Relaxed structures: Cmc21 Rb2Se3(110) on I-42d CuInS2(101)

2 cells of Rb2Se3(110) on 3 of CuInS2(101), with [1-10] along [11-1]; the film is strained by +1.6% and −4.4% in the plane and +0.9% along its normal. The learned potential PET-MAD placed the film on the substrate, for up to three pairs of terminations. DFT then relaxed up to 6 Å on each side of the interface, with the rest of the substrate held and the rest of the film rigid, and the same atoms of each slab alone.

The interface (30 Cu, 30 In, 32 Rb, 60 S and 48 Se atoms), relaxed in r2SCAN+rVV10:
200
Lattice="-2.7485 6.1944 0 -13.7427 -6.1944 0 0 0 64" pbc="T T F"
S -12.278 -4.136 7.046
S -9.529 2.058 7.046
S -4.032 2.058 7.046
Cu -13.749 -5.532 7.683
Cu -11 0.662 7.683
Cu -5.503 0.662 7.683
Cu -13.433 -2.775 8.334
Cu -7.936 -2.775 8.334
Cu -5.187 3.42 8.334
S -12.501 -0.626 8.513
S -7.004 -0.626 8.513
S -1.507 -0.626 8.513
In -11.098 -4.754 9.094
In -8.35 1.441 9.094
In -2.853 1.441 9.094
S -15.016 -2.957 9.877
S -9.519 -2.957 9.877
S -6.77 3.237 9.877
In -10.993 -1.04 10.462
In -5.496 -1.04 10.462
In -2.747 5.154 10.462
S -12.349 -5.336 11.201
S -9.6 0.859 11.201
S -4.103 0.859 11.201
Cu -13.73 -3.565 11.684
Cu -8.233 -3.566 11.684
Cu -5.484 2.629 11.684
S -12.528 -1.709 12.296
S -7.031 -1.709 12.296
S -4.282 4.486 12.296
Cu -13.743 0.145 12.911
Cu -8.246 0.145 12.911
Cu -2.749 0.145 12.911
S -9.62 -4.267 13.384
S -6.871 1.927 13.384
S -1.374 1.927 13.384
In -10.994 -2.343 14.143
In -5.497 -2.343 14.143
In -2.749 3.852 14.143
S -14.957 -0.489 14.759
S -9.46 -0.489 14.759
S -3.963 -0.489 14.759
In -13.743 -4.83 15.375
In -10.994 1.364 15.375
In -5.497 1.364 15.375
S -12.368 -2.906 16.133
S -6.871 -2.906 16.133
S -4.123 3.289 16.133
Cu -13.743 -1.123 16.606
Cu -8.246 -1.123 16.606
Cu -2.748 -1.123 16.606
S -12.528 0.73 17.222
S -7.031 0.73 17.222
S -1.534 0.73 17.222
Cu -10.994 -3.611 17.838
Cu -8.246 2.584 17.838
Cu -2.749 2.584 17.838
S -15.117 -1.828 18.311
S -9.62 -1.828 18.311
S -4.123 -1.828 18.311
In -13.743 -6.098 19.069
In -10.994 0.097 19.069
In -5.497 0.096 19.069
S -12.209 -4.244 19.685
S -9.46 1.95 19.685
S -3.963 1.95 19.685
In -13.743 -2.391 20.301
In -8.246 -2.391 20.301
In -5.497 3.803 20.301
S -12.368 -0.467 21.06
S -6.871 -0.467 21.06
S -1.374 -0.467 21.06
Cu -10.994 -4.878 21.532
Cu -8.246 1.316 21.532
Cu -2.749 1.316 21.532
S -9.78 -3.025 22.148
S -7.031 3.17 22.148
S -1.534 3.17 22.148
Cu -10.994 -1.171 22.764
Cu -5.497 -1.171 22.764
Cu -2.749 5.023 22.764
S -15.117 0.611 23.237
S -9.62 0.611 23.237
S -4.123 0.611 23.237
In -13.743 -3.659 23.996
In -8.246 -3.659 23.996
In -5.497 2.536 23.996
S -12.209 -1.805 24.611
S -6.712 -1.805 24.611
S -3.963 4.389 24.611
In -13.743 0.048 25.227
In -8.246 0.048 25.227
In -2.749 0.048 25.227
S -9.598 -4.238 26
S -6.875 1.98 25.979
S -1.402 1.985 25.972
Cu -11.005 -2.446 26.507
Cu -5.488 -2.427 26.467
Cu -2.76 3.773 26.472
S -15.266 -0.583 27.086
S -9.765 -0.583 27.066
S -4.314 -0.547 27.069
Cu -13.92 -5.061 27.726
Cu -5.46 1.36 27.689
Cu -11 1.269 27.793
S -12.499 -3.256 28.094
S -9.57 3.036 28.193
S -4.17 3.193 28.177
In -13.703 -1.212 28.919
In -8.104 -1.108 28.87
In -2.916 -1.173 29.04
In -10.303 -3.531 29.146
S -6.613 0.676 29.555
S -1.429 0.724 29.579
S -12.108 0.497 29.675
In -8.231 2.401 30.241
In -2.777 2.747 30.18
S -9.579 -1.849 30.691
S -14.875 -1.764 30.969
S -6.827 4.24 31.045
Rb -12.877 -4.566 31.599
Se -9.768 1.991 32.411
Se -4.112 2.428 32.37
Rb -6.792 -0.725 32.517
Se -2.117 1.677 33.446
Se -9.971 -0.13 33.54
Rb -13.477 -0.854 34.189
Rb -6.776 2.608 34.387
Se -11.353 -3.553 34.495
Se -4.571 -0.212 34.859
Se -1.808 2.873 35.437
Se -8.66 -0.14 35.496
Rb -10.939 2.476 35.673
Rb -4.06 5.453 35.653
Se -12.368 -4.66 36.356
Se -5.604 -1.521 36.553
Se -13.265 0.697 37.616
Se -6.393 3.794 37.616
Rb -10.866 -1.908 37.751
Rb -3.995 1.19 37.751
Rb -14.861 -2.182 38.745
Rb -7.989 0.915 38.745
Se -7.679 -2.628 38.894
Se -0.808 0.469 38.894
Se -11.027 1.588 40.099
Se -4.155 4.686 40.099
Rb -11.752 -5.032 40.819
Rb -4.88 -1.935 40.819
Se -12.299 -1.497 40.97
Se -5.428 1.6 40.97
Se -9.493 1.531 41.933
Se -2.622 4.628 41.933
Rb -9.012 -1.911 42.071
Rb -2.141 1.186 42.071
Se -13.268 -2.697 42.8
Se -6.396 0.4 42.8
Se -11.382 -3.546 44.002
Se -4.51 -0.449 44.002
Rb -11.732 0.044 44.137
Rb -4.86 3.141 44.137
Rb -15.727 -0.231 45.131
Rb -8.855 2.866 45.131
Se -8.545 -0.677 45.28
Se -1.674 2.421 45.28
Se -9.144 -2.655 46.485
Se -2.273 0.442 46.485
Rb -12.618 -3.081 47.205
Rb -5.746 0.016 47.205
Se -13.165 0.454 47.356
Se -6.294 3.551 47.356
Se -7.611 -2.712 48.319
Se -0.739 0.385 48.319
Rb -9.878 0.04 48.457
Rb -3.007 3.137 48.457
Se -14.133 -0.746 49.186
Se -7.262 2.351 49.186
Se -12.248 -1.595 50.388
Se -5.376 1.503 50.388
Rb -9.849 -4.199 50.523
Rb -2.978 -1.102 50.523
Rb -13.844 -4.474 51.517
Rb -6.973 -1.377 51.517
Se -9.411 1.275 51.666
Se -2.54 4.372 51.666
Se -10.012 -0.699 52.887
Se -3.14 2.398 52.887
Rb -13.456 -1.137 53.635
Rb -6.585 1.96 53.635
Se -11.223 -3.811 53.669
Se -4.352 -0.714 53.669
Se -8.526 -0.711 54.758
Rb -10.664 2.077 54.828
Se -1.654 2.386 54.758
Rb -3.793 5.174 54.828
Se -12.117 -4.951 55.562
Se -5.246 -1.854 55.562
Rb -10.99 -2.081 56.808
Rb -4.119 1.016 56.808
Se -13.016 0.698 56.937
Se -6.145 3.795 56.937

The strained slab of Cmc21 Rb2Se3(110) alone (32 Rb and 48 Se atoms), relaxed in r2SCAN+rVV10:
80
Lattice="-2.7485 6.1944 0 -13.7427 -6.1944 0 0 0 38.4" pbc="T T F"
Se -9.269 1.449 6.945
Se -2.395 4.54 6.943
Rb -14.016 -4.443 7.047
Rb -7.144 -1.34 7.047
Se -10.048 -0.329 8.297
Se -3.176 2.765 8.297
Rb -13.508 -0.784 9.021
Rb -6.636 2.314 9.021
Se -11.375 -3.51 9.115
Se -4.503 -0.412 9.115
Se -8.59 -0.383 10.176
Rb -10.859 2.344 10.214
Se -1.719 2.711 10.176
Rb -3.986 5.436 10.217
Se -12.378 -4.666 10.957
Se -5.506 -1.568 10.957
Se -13.242 0.69 12.178
Se -6.371 3.787 12.178
Rb -10.844 -1.915 12.313
Rb -3.973 1.182 12.313
Rb -14.839 -2.19 13.307
Rb -7.967 0.908 13.307
Se -7.657 -2.635 13.456
Se -0.786 0.462 13.456
Se -11.005 1.581 14.662
Se -4.133 4.678 14.662
Rb -11.73 -5.039 15.381
Rb -4.858 -1.942 15.381
Se -12.277 -1.505 15.533
Se -5.406 1.593 15.533
Se -9.471 1.524 16.496
Se -2.6 4.621 16.496
Rb -8.99 -1.918 16.633
Rb -2.119 1.179 16.633
Se -13.245 -2.704 17.362
Se -6.374 0.393 17.362
Se -11.36 -3.553 18.564
Se -4.488 -0.456 18.564
Rb -11.71 0.036 18.699
Rb -4.838 3.134 18.699
Rb -15.704 -0.238 19.694
Rb -8.833 2.859 19.694
Se -8.523 -0.684 19.842
Se -1.652 2.413 19.842
Se -9.122 -2.662 21.047
Se -2.251 0.435 21.047
Rb -12.595 -3.088 21.767
Rb -5.724 0.009 21.767
Se -13.143 0.447 21.919
Se -6.272 3.544 21.919
Se -7.589 -2.719 22.882
Se -0.717 0.378 22.882
Rb -9.856 0.033 23.019
Rb -2.985 3.13 23.019
Se -14.111 -0.753 23.748
Se -7.24 2.344 23.748
Se -12.225 -1.602 24.95
Se -5.354 1.495 24.95
Rb -9.827 -4.207 25.085
Rb -2.956 -1.11 25.085
Rb -13.822 -4.481 26.08
Rb -6.95 -1.384 26.08
Se -9.389 1.268 26.228
Se -2.518 4.365 26.228
Se -9.99 -0.707 27.449
Se -3.118 2.391 27.449
Se -11.201 -3.818 28.231
Rb -13.434 -1.145 28.197
Se -4.33 -0.721 28.231
Rb -6.563 1.952 28.197
Se -8.504 -0.718 29.32
Se -1.632 2.379 29.32
Rb -10.642 2.07 29.39
Rb -3.771 5.167 29.39
Se -12.095 -4.958 30.124
Se -5.224 -1.861 30.124
Rb -10.968 -2.089 31.37
Rb -4.097 1.009 31.37
Se -12.994 0.691 31.499
Se -6.123 3.788 31.499

The interface (30 Cu, 30 In, 32 Rb, 60 S and 48 Se atoms), relaxed in r2SCAN+rVV10:
200
Lattice="-2.7485 6.1944 0 -13.7427 -6.1944 0 0 0 64" pbc="T T F"
S -12.39 -0.529 7.059
S -6.893 -0.529 7.059
S -1.396 -0.528 7.059
S -14.881 -2.906 8.26
S -9.383 -2.906 8.26
In -13.353 1.217 8.344
In -7.856 1.217 8.344
In -2.358 1.217 8.344
S -6.635 3.288 8.26
In -10.977 -1.175 8.924
In -5.48 -1.175 8.924
In -2.731 5.019 8.924
S -12.477 -5.368 9.841
S -9.729 0.827 9.841
S -4.232 0.827 9.841
Cu -13.845 -3.522 10.199
Cu -8.348 -3.522 10.199
Cu -5.6 2.672 10.199
S -12.506 -1.733 10.844
S -7.009 -1.733 10.844
S -4.26 4.461 10.844
Cu -13.725 0.115 11.446
Cu -8.227 0.115 11.446
Cu -2.73 0.115 11.446
S -9.634 -4.272 11.955
S -6.885 1.922 11.955
S -1.388 1.922 11.955
In -10.994 -2.343 12.703
In -5.497 -2.343 12.703
In -2.749 3.852 12.703
S -14.957 -0.489 13.319
S -9.46 -0.489 13.319
S -3.963 -0.489 13.319
In -13.743 -4.83 13.935
In -10.994 1.364 13.935
In -5.497 1.364 13.935
S -12.368 -2.906 14.694
S -6.871 -2.906 14.694
S -4.123 3.289 14.694
Cu -13.743 -1.123 15.166
Cu -8.246 -1.123 15.166
Cu -2.748 -1.123 15.166
S -12.528 0.73 15.782
S -7.031 0.73 15.782
S -1.534 0.73 15.782
Cu -10.994 -3.611 16.398
Cu -8.246 2.584 16.398
Cu -2.749 2.584 16.398
S -15.117 -1.828 16.871
S -9.62 -1.828 16.871
S -4.123 -1.828 16.871
In -13.743 -6.098 17.63
In -10.994 0.097 17.63
In -5.497 0.096 17.63
S -12.209 -4.244 18.245
S -9.46 1.95 18.245
S -3.963 1.95 18.245
In -13.743 -2.391 18.861
In -8.246 -2.391 18.861
In -5.497 3.803 18.861
S -12.368 -0.467 19.62
S -6.871 -0.467 19.62
S -1.374 -0.467 19.62
Cu -10.994 -4.878 20.093
Cu -8.246 1.316 20.093
Cu -2.749 1.316 20.093
S -9.78 -3.025 20.709
S -7.031 3.17 20.709
S -1.534 3.17 20.709
Cu -10.994 -1.171 21.324
Cu -5.497 -1.171 21.324
Cu -2.749 5.023 21.324
S -15.117 0.611 21.797
S -9.62 0.611 21.797
S -4.123 0.611 21.797
In -13.743 -3.659 22.556
In -8.246 -3.659 22.556
In -5.497 2.536 22.556
S -12.209 -1.805 23.172
S -6.712 -1.805 23.172
S -3.963 4.389 23.172
In -13.743 0.048 23.787
In -8.246 0.048 23.787
In -2.749 0.048 23.787
S -9.62 -4.222 24.546
S -6.871 1.973 24.546
S -1.374 1.973 24.546
Cu -10.994 -2.439 25.019
Cu -5.497 -2.439 25.019
Cu -2.749 3.755 25.019
S -15.277 -0.586 25.635
S -9.78 -0.586 25.635
S -4.282 -0.586 25.635
Cu -13.746 -4.941 26.231
Cu -11 1.274 26.287
Cu -5.5 1.272 26.273
S -12.375 -3.163 26.678
S -4.124 3.064 26.723
S -9.578 3.025 26.755
In -13.697 -1.217 27.436
In -8.206 -1.228 27.44
In -2.773 -1.237 27.488
S -6.742 0.673 28.125
S -1.253 0.654 28.05
S -12.202 0.615 28.156
In -11.133 -3.814 28.732
In -2.692 2.581 28.704
In -8.373 2.423 28.896
S -9.761 -1.754 29.345
Cu -13.349 -5.829 29.509
S -4.2 -1.742 29.473
S -15.092 -1.64 29.454
Cu -5.098 0.4 29.602
Cu -8.278 -3.094 30.081
Cu -11.183 -0.077 30.19
S -12.477 -4.209 30.717
Cu -13.238 -2.1 30.684
S -3.905 1.932 30.691
Cu -5.809 3.01 30.725
S -9.721 1.611 30.799
Se -12.572 -0.431 32.2
Rb -2.843 -0.345 32.564
Rb -10.025 -3.135 32.702
Se -6.86 2.672 32.758
Se -6.005 0.643 33.646
Se -12.991 -2.299 33.831
Rb -2.722 3.546 34.074
Rb -9.494 0.715 34.167
Se -0.416 0.903 34.533
Se -7.502 -2.109 34.753
Se -4.532 0.957 35.489
Se -11.473 -2.111 35.623
Rb -13.765 0.489 35.695
Rb -6.933 3.577 35.867
Se -1.48 -0.304 36.314
Se -8.47 -3.455 36.468
Se -9.283 1.937 37.62
Se -2.412 5.034 37.62
Rb -13.756 -3.765 37.755
Rb -6.885 -0.668 37.755
Rb -10.879 -0.943 38.749
Rb -4.008 2.154 38.749
Se -10.569 -4.486 38.898
Se -3.698 -1.388 38.898
Se -13.917 -0.269 40.103
Se -7.045 2.828 40.103
Rb -10.519 2.402 40.823
Rb -3.648 5.499 40.823
Se -8.318 -0.258 40.974
Se -1.447 2.839 40.974
Se -12.383 -0.327 41.938
Se -5.512 2.77 41.938
Rb -11.902 -3.769 42.075
Rb -5.031 -0.672 42.075
Se -9.286 -1.458 42.804
Se -2.415 1.639 42.804
Se -7.4 -2.307 44.006
Se -0.529 0.791 44.006
Rb -14.622 -1.814 44.141
Rb -7.75 1.283 44.141
Rb -11.745 1.008 45.135
Rb -4.874 4.105 45.135
Se -11.435 -2.534 45.284
Se -4.564 0.563 45.284
Se -12.034 -4.513 46.489
Se -5.163 -1.415 46.489
Rb -8.636 -1.841 47.209
Rb -1.765 1.256 47.209
Se -9.184 1.693 47.361
Se -2.313 4.79 47.361
Se -10.501 -4.57 48.324
Se -3.629 -1.473 48.324
Rb -12.768 -1.818 48.461
Rb -5.897 1.279 48.461
Se -10.152 0.493 49.19
Se -3.281 3.591 49.19
Se -8.266 -0.355 50.392
Se -1.395 2.742 50.392
Rb -15.488 0.137 50.527
Rb -8.616 3.234 50.527
Rb -9.863 -3.235 51.522
Rb -2.991 -0.138 51.522
Se -12.301 -0.583 51.67
Se -5.43 2.514 51.67
Se -12.902 -2.557 52.891
Se -6.03 0.54 52.891
Rb -9.475 0.102 53.639
Rb -2.603 3.199 53.639
Se -7.242 -2.572 53.673
Se -0.371 0.525 53.673
Se -11.416 -2.569 54.762
Rb -13.554 0.219 54.832
Se -4.544 0.528 54.762
Rb -6.683 3.316 54.832
Se -10.884 2.483 55.566
Se -4.013 5.58 55.566
Rb -13.88 -3.939 56.812
Rb -7.009 -0.842 56.812
Se -15.906 -1.16 56.941
Se -9.035 1.938 56.941
